Crystal record: MgSiCl6 (R-3)

This crystal was modelled from CdSiF6 (R-3; itself a constructed crystal) by replacing F by Cl, then replacing Cd by Mg.

Method
We optimised the atoms and lattice with plane-wave HSE06 in VASP, keeping the symmetry. We then ran G0W0@r2SCAN (VASP) on the result. For comparison we relaxed it with r2SCAN (VASP).

Computing times, on virtual CPUs of a shared Intel Xeon server
Method | k-points | One run
HSE06 (VASP) | 3×3×3 | 6.6 min on 1 CPU
r2SCAN (VASP) | 5×5×5 | 5 min on 1 CPU
r2SCAN-L (VASP) | 5×5×5 | 2.7 min on 1 CPU
DD-r2SCANH (VASP) | 3×3×3 | 2 min on 4 CPUs
G0W0@r2SCAN (VASP) | 3×3×3 | 35 min on 16 CPUs
evGW0@r2SCAN (VASP) | 2×2×2 | 9.8 min on 16 CPUs
One run is the wall time to compute the 8-atom cell from scratch, at fixed geometry with those k-points, plus any analysis of its bands, orbitals and charges, which differs between methods. One run of DD-r2SCANH (VASP) leaves out the run for its permittivity. Semilocal runs correct the energies, forces and stresses of HSE06 (VASP) for a coarse k-mesh, and a single run's time leaves them out.

The G0W0@r2SCAN gap is rough, as its basis and k-mesh aren't fully converged. The HSE06 k-mesh is coarse, which can put its gap about 0.05 eV off.

Structure
The crystal is trigonal (R-3). Its primitive cell in extended XYZ format, in Å:
8
Lattice="3.0214 1.7444 5.4043 -3.0214 1.7444 5.4043 0 -3.4888 5.4043" pbc="T T T"
Cl 1.816 0.03 6.839
Cl -1.816 -0.03 9.374
Cl -0.882 -1.588 6.839
Cl 0.882 1.588 9.374
Cl -0.934 1.558 6.839
Cl 0.934 -1.558 9.374
Si 0 0 8.107
Mg 0 0 0

Mg has 6 Cl at 2.54 Å; Si has 6 Cl at 2.21 Å.

Stability
At 0 K, the machine-learned potential PET-MAD-S 1.6 finds no imaginary vibration in a supercell of 64 atoms.

Properties
Property | Method and value
Band gap (eV) | HSE06 gives 4.49, G0W0@r2SCAN gives 5.88, r2SCAN gives 3.68
Formation energy (eV/atom) | HSE06 gives −1.278, r2SCAN gives −1.427
Volume per atom (Å³) | HSE06 gives 21.36, r2SCAN gives 21.02
Harmonic-mean electron mass (m_e) | r2SCAN gives 0.780

In HSE06 the gap is direct; the valence edge is mainly Cl p; the conduction edge is mainly Si s and Cl p. The self-consistent evGW0@r2SCAN in the program VASP gives a band gap of 6.16 eV.